Relaxed crystal structures

RbCuCoS2 (I-4m2), relaxed in r2SCAN:
{"group": "I-4m2", "cell": {"a": 3.914, "c": 13.452}, "sites": [["Rb", "2a", 0, 0, 0], ["Cu", "2c", 0, 0.5, 0.25], ["Co", "2d", 0, 0.5, 0.75], ["S", "4e", 0, 0, 0.3459]]}

Rb3Mn4CuP4 (I4/mmm), relaxed in r2SCAN:
{"group": "I4/mmm", "cell": {"a": 4.296, "c": 29.896}, "sites": [["Cu", "2a", 0, 0, 0], ["Rb", "2b", 0, 0, 0.5], ["Rb", "4e", 0, 0, 0.2091], ["Mn", "8g", 0, 0.5, 0.1135], ["P", "4e", 0, 0, 0.0728], ["P", "4e", 0, 0, 0.3426]]}

Rb2Mn6CuP5 (I4mm), relaxed in r2SCAN:
{"group": "I4mm", "cell": {"a": 4.179, "c": 33.256}, "sites": [["Cu", "2a", 0, 0, 0], ["Rb", "2a", 0, 0, 0.5079], ["Rb", "2a", 0, 0, 0.2046], ["Mn", "4b", 0, 0.5, 0.1047], ["Mn", "4b", 0, 0.5, 0.3111], ["Mn", "4b", 0, 0.5, 0.3976], ["P", "2a", 0, 0, 0.0658], ["P", "2a", 0, 0, 0.6421], ["P", "2a", 0, 0, 0.7749], ["P", "2a", 0, 0, 0.3561], ["P", "2a", 0, 0, 0.9345]]}

RbMn2CuP2 (I4/mmm), relaxed in r2SCAN:
{"group": "I4/mmm", "cell": {"a": 4.339, "c": 13.524}, "sites": [["Rb", "2a", 0, 0, 0], ["Cu", "2b", 0, 0, 0.5], ["Mn", "4d", 0, 0.5, 0.25], ["P", "4e", 0, 0, 0.339]]}

Rb2CuMo2Br9 (R3m), relaxed in r2SCAN:
{"group": "R3m", "cell": {"a": 7.55, "c": 27.842}, "sites": [["Mo", "3a", 0, 0, 0.0528], ["Mo", "3a", 0, 0, 0.9489], ["Rb", "3a", 0, 0, 0.4638], ["Rb", "3a", 0, 0, 0.2268], ["Cu", "3a", 0, 0, 0.7656], ["Br", "9b", 0.1662, 0.8338, 0.0036], ["Br", "9b", 0.8442, 0.1558, 0.1128], ["Br", "9b", 0.8385, 0.1615, 0.8976]]}

RbMn2P2 (I4/mmm), relaxed in r2SCAN:
{"group": "I4/mmm", "cell": {"a": 4.123, "c": 13.207}, "sites": [["Rb", "2a", 0, 0, 0], ["Mn", "4d", 0, 0.5, 0.25], ["P", "4e", 0, 0, 0.3399]]}

Rb3Mn4CuP4 (Amm2), relaxed in r2SCAN:
{"group": "Amm2", "cell": {"a": 4.19, "b": 4.311, "c": 29.292}, "sites": [["P", "2a", 0, 0, 0], ["Cu", "2b", 0.5, 0, 0.0428], ["Rb", "2a", 0, 0, 0.5811], ["P", "2b", 0.5, 0, 0.128], ["Mn", "2a", 0, 0, 0.174], ["Mn", "2b", 0.5, 0, 0.6734], ["P", "2a", 0, 0, 0.7188], ["Rb", "2b", 0.5, 0, 0.272], ["Rb", "2a", 0, 0, 0.8566], ["P", "2b", 0.5, 0, 0.4095], ["Mn", "2a", 0, 0, 0.4561], ["Mn", "2b", 0.5, 0, 0.9533]]}

Rb3Mn4CuP4 (Amm2), relaxed in r2SCAN:
{"group": "Amm2", "cell": {"a": 4.245, "b": 4.291, "c": 29.439}, "sites": [["P", "2a", 0, 0, 0], ["Mn", "2b", 0.5, 0, 0.0382], ["Rb", "2a", 0, 0, 0.586], ["P", "2b", 0.5, 0, 0.1321], ["Mn", "2a", 0, 0, 0.1779], ["Mn", "2b", 0.5, 0, 0.6777], ["P", "2a", 0, 0, 0.7218], ["Rb", "2b", 0.5, 0, 0.2772], ["Rb", "2a", 0, 0, 0.8607], ["P", "2b", 0.5, 0, 0.4103], ["Mn", "2a", 0, 0, 0.4567], ["Cu", "2b", 0.5, 0, 0.948]]}
